Relaxed structures from a DFT study of these cases:
- a top Hf atom (originally bonded to 6 O) carrying 1 CH3COO (the surface has 1 H on its O atoms) on bare monoclinic HfO2(-111)
- a top Hf atom (originally bonded to 6 O) carrying 2 CH3COO (the surface has 2 H on its O atoms) on bare monoclinic HfO2(-111)
- the reaction Hf(CH3COO)* + CH3COOH(g) → Hf(CH3COO)2* + H* (on O) at a top Hf atom (originally bonded to 6 O) on bare monoclinic HfO2(-111)

They can include metastable forms and reference structures, such as a clean host or a free molecule. Learned potentials proposed many of the starting structures, and made any amorphous part.

A slab (C4H8Hf36O76), relaxed in r2SCAN+rVV10 with the first 36 atoms held:
124
Lattice="11.8704 0 0 -4.9449 11.0328 0 0 0 27.5" pbc="T T F"
O 7.925 3.174 6
O 2.319 6.852 6
O -3.286 10.529 6
O 10.59 0.415 6.448
O 4.985 4.093 6.448
O -0.62 7.771 6.448
O 4.385 0.5 6.553
O -1.22 4.177 6.553
O 5.045 7.855 6.553
O 8.164 0.628 6.949
Hf 9.442 2.306 6.904
O 2.559 4.306 6.949
Hf 3.837 5.984 6.904
O -3.046 7.983 6.949
Hf -1.768 9.662 6.904
O 1.771 1.988 7.136
O 8.036 5.665 7.136
O 2.431 9.343 7.136
Hf 3.791 2.556 7.16
Hf -1.815 6.234 7.16
Hf 4.451 9.911 7.16
Hf 6.25 0.095 7.445
Hf 0.579 0.316 7.425
Hf 0.645 3.773 7.445
Hf 6.844 3.994 7.425
Hf 6.91 7.45 7.445
Hf 1.239 7.671 7.425
O 5.826 2.099 7.943
O 0.221 5.776 7.943
O 6.486 9.454 7.943
O -0.571 2.208 8.154
O 5.695 5.886 8.154
O 0.089 9.564 8.154
O 8.513 3.061 8.492
O 2.908 6.738 8.492
O -2.697 10.416 8.492
O 3.735 2.893 9.119
O -1.882 6.545 9.136
O 4.389 10.248 9.136
O 6.641 0.168 9.496
O 1.018 3.856 9.508
O 7.306 7.524 9.503
O 0.232 0.275 9.743
O 6.495 3.944 9.73
O 0.891 7.627 9.721
Hf 5.511 2.016 10.039
Hf 6.146 9.389 10.024
Hf -0.142 5.709 10.059
O 4.224 0.433 10.207
O 4.884 7.788 10.199
Hf -0.295 2.261 10.338
O -1.391 4.095 10.271
Hf 5.98 5.923 10.261
Hf 0.38 9.593 10.27
Hf 8.527 3.471 10.503
Hf 2.932 7.231 10.476
O -1.576 9.037 10.538
Hf -2.667 10.885 10.467
O 9.645 1.656 10.558
O 4.045 5.364 10.556
Hf 2.776 3.777 10.705
Hf 8.354 0.093 10.779
Hf -2.803 7.439 10.761
O 1.776 1.84 11.044
O 8.031 5.478 11.067
O 2.424 9.197 11.06
O 7.221 1.91 11.285
O 1.637 5.615 11.25
O -3.982 9.28 11.271
O 4.506 2.915 11.593
O -1.07 6.614 11.647
O 5.178 10.235 11.641
O 6.013 6.385 12.297
O 0.364 10 12.283
O -0.257 2.632 12.39
O 8.801 3.518 12.646
O 3.255 7.236 12.588
O -2.387 10.944 12.589
O 2.445 3.668 12.812
O -3.21 7.35 12.834
O 8.018 0.008 12.874
Hf 1.463 1.699 13.212
Hf 7.734 5.365 13.185
Hf 1.979 5.666 13.296
Hf -3.606 9.334 13.321
Hf 2.053 9.152 13.352
O 5.621 1.459 13.622
Hf 7.635 1.99 13.551
Hf 4.456 3.193 13.553
O 6.428 3.823 13.636
O 0.926 7.445 13.631
Hf 5.154 10.554 13.602
O 0.264 0.071 13.673
O 0.101 5.064 13.687
Hf -1.115 6.934 13.734
Hf 4.974 7.169 13.795
O 6.374 8.742 13.86
Hf -0.539 10.832 13.851
Hf -1.297 3.528 14.039
O 9.706 1.469 14.082
O -2.362 5.38 14.125
O 3.867 5.318 14.247
O -1.761 8.992 14.211
O 3.238 1.684 14.337
O 3.926 8.997 14.314
O 0.972 9.978 14.767
O 0.441 2.529 14.857
O 6.576 6.227 14.875
O 8.552 3.329 15.347
H 6.333 5.462 15.406
O 7.399 1.519 15.723
H 0.802 2.88 15.672
O -0.783 6.593 15.847
O -0.901 4.354 16.119
C 8.125 2.445 16.166
C -0.817 5.538 16.548
C 8.492 2.537 17.608
H 9.578 2.614 17.683
H 8.084 3.461 18.024
C -0.767 5.731 18.041
H 8.118 1.68 18.16
H -0.171 6.605 18.293
H -1.786 5.915 18.389
H -0.391 4.841 18.54

A slab (C4H8Hf36O76), relaxed in r2SCAN+rVV10 with the first 36 atoms held:
124
Lattice="11.8704 0 0 -4.9449 11.0328 0 0 0 27.5" pbc="T T F"
O 7.925 3.174 6
O 2.319 6.852 6
O -3.286 10.529 6
O 10.59 0.415 6.448
O 4.985 4.093 6.448
O -0.62 7.771 6.448
O 4.385 0.5 6.553
O -1.22 4.177 6.553
O 5.045 7.855 6.553
O 8.164 0.628 6.949
Hf 9.442 2.306 6.904
O 2.559 4.306 6.949
Hf 3.837 5.984 6.904
O -3.046 7.983 6.949
Hf -1.768 9.662 6.904
O 1.771 1.988 7.136
O 8.036 5.665 7.136
O 2.431 9.343 7.136
Hf 3.791 2.556 7.16
Hf -1.815 6.234 7.16
Hf 4.451 9.911 7.16
Hf 6.25 0.095 7.445
Hf 0.579 0.316 7.425
Hf 0.645 3.773 7.445
Hf 6.844 3.994 7.425
Hf 6.91 7.45 7.445
Hf 1.239 7.671 7.425
O 5.826 2.099 7.943
O 0.221 5.776 7.943
O 6.486 9.454 7.943
O -0.571 2.208 8.154
O 5.695 5.886 8.154
O 0.089 9.564 8.154
O 8.513 3.061 8.492
O 2.908 6.738 8.492
O -2.697 10.416 8.492
O 3.736 2.895 9.119
O -1.882 6.547 9.136
O 4.39 10.248 9.137
O 6.642 0.168 9.497
O 1.019 3.856 9.507
O 7.305 7.524 9.503
O 0.232 0.275 9.743
O 6.494 3.944 9.731
O 0.891 7.628 9.72
Hf 5.511 2.017 10.04
Hf 6.146 9.389 10.024
Hf -0.142 5.709 10.057
O 4.223 0.433 10.201
O 4.885 7.787 10.198
Hf -0.294 2.262 10.338
O -1.391 4.095 10.265
Hf 5.98 5.923 10.263
Hf 0.38 9.594 10.269
Hf 8.527 3.472 10.503
Hf 2.933 7.234 10.476
O -1.577 9.038 10.541
Hf -2.667 10.887 10.466
O 9.648 1.653 10.559
O 4.046 5.364 10.559
Hf 2.777 3.778 10.704
Hf 8.356 0.092 10.779
Hf -2.804 7.44 10.761
O 1.776 1.842 11.042
O 8.029 5.478 11.068
O 2.423 9.199 11.059
O 1.636 5.617 11.247
O 7.223 1.909 11.283
O -3.984 9.282 11.27
O 4.497 2.906 11.593
O -1.071 6.614 11.646
O 5.179 10.224 11.648
O 6.007 6.388 12.306
O 0.364 10.004 12.282
O -0.255 2.641 12.389
O 8.821 3.514 12.641
O 3.255 7.242 12.583
O -2.379 10.95 12.588
O 2.446 3.674 12.813
O -3.209 7.358 12.834
O 8.021 0.009 12.875
Hf 1.468 1.707 13.209
Hf 7.731 5.354 13.188
Hf 1.978 5.672 13.289
Hf 2.054 9.154 13.346
Hf -3.603 9.343 13.316
Hf 7.637 1.993 13.546
O 0.264 0.081 13.648
O 5.623 1.463 13.625
Hf 4.461 3.203 13.554
O 6.426 3.823 13.567
O 0.925 7.45 13.627
Hf 5.159 10.556 13.608
O 0.099 5.071 13.69
Hf -1.114 6.939 13.729
Hf 4.971 7.158 13.807
O 6.395 8.755 13.94
Hf -0.535 10.841 13.852
Hf -1.298 3.531 14.036
O 9.707 1.464 14.091
O -2.366 5.391 14.127
O 3.867 5.332 14.232
O -1.77 8.999 14.222
O 3.24 1.689 14.337
O 3.932 8.987 14.307
O 0.976 9.98 14.765
O 0.441 2.531 14.856
O 6.608 6.212 14.872
O 8.55 3.341 15.313
H 7.121 6.831 15.4
O 7.372 1.558 15.724
H 0.804 2.882 15.67
O -0.791 6.601 15.848
O -0.904 4.361 16.121
C 8.089 2.496 16.153
C -0.801 5.543 16.547
C 8.414 2.645 17.6
H 9.499 2.608 17.711
H 8.096 3.632 17.939
C -0.654 5.742 18.033
H 7.938 1.866 18.188
H 0.306 6.221 18.234
H -1.424 6.431 18.381
H -0.719 4.8 18.57

A slab (C4H8Hf36O76), relaxed in r2SCAN+rVV10 with the first 36 atoms held:
124
Lattice="11.8704 0 0 -4.9449 11.0328 0 0 0 27.5" pbc="T T F"
O 7.925 3.174 6
O 2.319 6.852 6
O -3.286 10.529 6
O 10.59 0.415 6.448
O 4.985 4.093 6.448
O -0.62 7.771 6.448
O 4.385 0.5 6.553
O -1.22 4.177 6.553
O 5.045 7.855 6.553
O 8.164 0.628 6.949
Hf 9.442 2.306 6.904
O 2.559 4.306 6.949
Hf 3.837 5.984 6.904
O -3.046 7.983 6.949
Hf -1.768 9.662 6.904
O 1.771 1.988 7.136
O 8.036 5.665 7.136
O 2.431 9.343 7.136
Hf 3.791 2.556 7.16
Hf -1.815 6.234 7.16
Hf 4.451 9.911 7.16
Hf 6.25 0.095 7.445
Hf 0.579 0.316 7.425
Hf 0.645 3.773 7.445
Hf 6.844 3.994 7.425
Hf 6.91 7.45 7.445
Hf 1.239 7.671 7.425
O 5.826 2.099 7.943
O 0.221 5.776 7.943
O 6.486 9.454 7.943
O -0.571 2.208 8.154
O 5.695 5.886 8.154
O 0.089 9.564 8.154
O 8.513 3.061 8.492
O 2.908 6.738 8.492
O -2.697 10.416 8.492
O 3.734 2.886 9.128
O -1.881 6.549 9.129
O 4.383 10.251 9.126
O 6.639 0.179 9.498
O 1.026 3.84 9.508
O 7.287 7.513 9.49
O 0.231 0.282 9.725
O 6.498 3.943 9.727
O 0.895 7.617 9.726
Hf 5.491 2.014 10.04
Hf -0.119 5.702 10.04
Hf 6.151 9.382 10.034
O 4.227 0.42 10.226
O 4.874 7.786 10.24
Hf -0.292 2.24 10.315
O -1.377 4.102 10.286
Hf 5.978 5.916 10.262
Hf 0.392 9.596 10.268
O 9.633 1.686 10.548
Hf 8.526 3.502 10.48
Hf 2.92 7.2 10.502
O -1.551 9.031 10.533
Hf -2.678 10.841 10.485
O 4.038 5.346 10.555
Hf 2.771 3.776 10.733
Hf -2.846 7.486 10.734
Hf 8.358 0.095 10.761
O 1.794 1.805 11.061
O 8.048 5.5 11.058
O 2.439 9.18 11.056
O -3.98 9.286 11.23
O 7.231 1.936 11.299
O 1.615 5.59 11.297
O 4.5 2.876 11.617
O -1.073 6.646 11.598
O 5.179 10.318 11.591
O 6.01 6.349 12.272
O 0.423 10.038 12.285
O -0.234 2.562 12.38
O 3.192 7.209 12.638
O -2.392 10.893 12.64
O 8.855 3.586 12.654
O 2.435 3.64 12.823
O -3.181 7.378 12.806
O 3.063 11.025 12.859
Hf 1.52 1.648 13.183
Hf 7.722 5.431 13.204
Hf 1.982 5.597 13.439
Hf 2.073 9.113 13.361
Hf 7.636 2.003 13.469
O 6.46 3.856 13.45
O 6.276 8.763 13.516
Hf -3.606 9.31 13.546
Hf 4.494 3.232 13.571
O -0.016 5.069 13.604
Hf -1.121 6.917 13.559
Hf 5.152 10.555 13.554
O 0.257 0.117 13.762
O 5.699 1.492 13.823
Hf 4.988 7.178 13.759
O 0.915 7.396 13.753
Hf -1.328 3.515 13.865
Hf -0.495 10.808 13.863
O 9.659 1.507 14.019
O 4.011 5.265 14.131
O -1.547 8.929 14.136
O 3.265 1.665 14.325
O -2.376 5.434 14.272
O 3.935 9.012 14.323
O 6.657 6.382 14.828
O 1.033 9.978 14.786
O 0.613 2.765 14.907
H 7.178 7.125 15.23
O 7.867 2.778 15.491
O 1.793 4.589 15.464
O -3.875 8.694 15.476
C 1.247 3.514 15.765
O 9.973 3.358 15.965
H -3.061 8.625 15.982
C 8.8 3.039 16.308
H 1.742 2.015 17.159
C 1.284 3.006 17.165
H 0.256 2.882 17.507
C 8.466 2.975 17.766
H 1.834 3.68 17.816
H 8.149 1.96 18.01
H 7.619 3.632 17.963
H 9.315 3.261 18.38
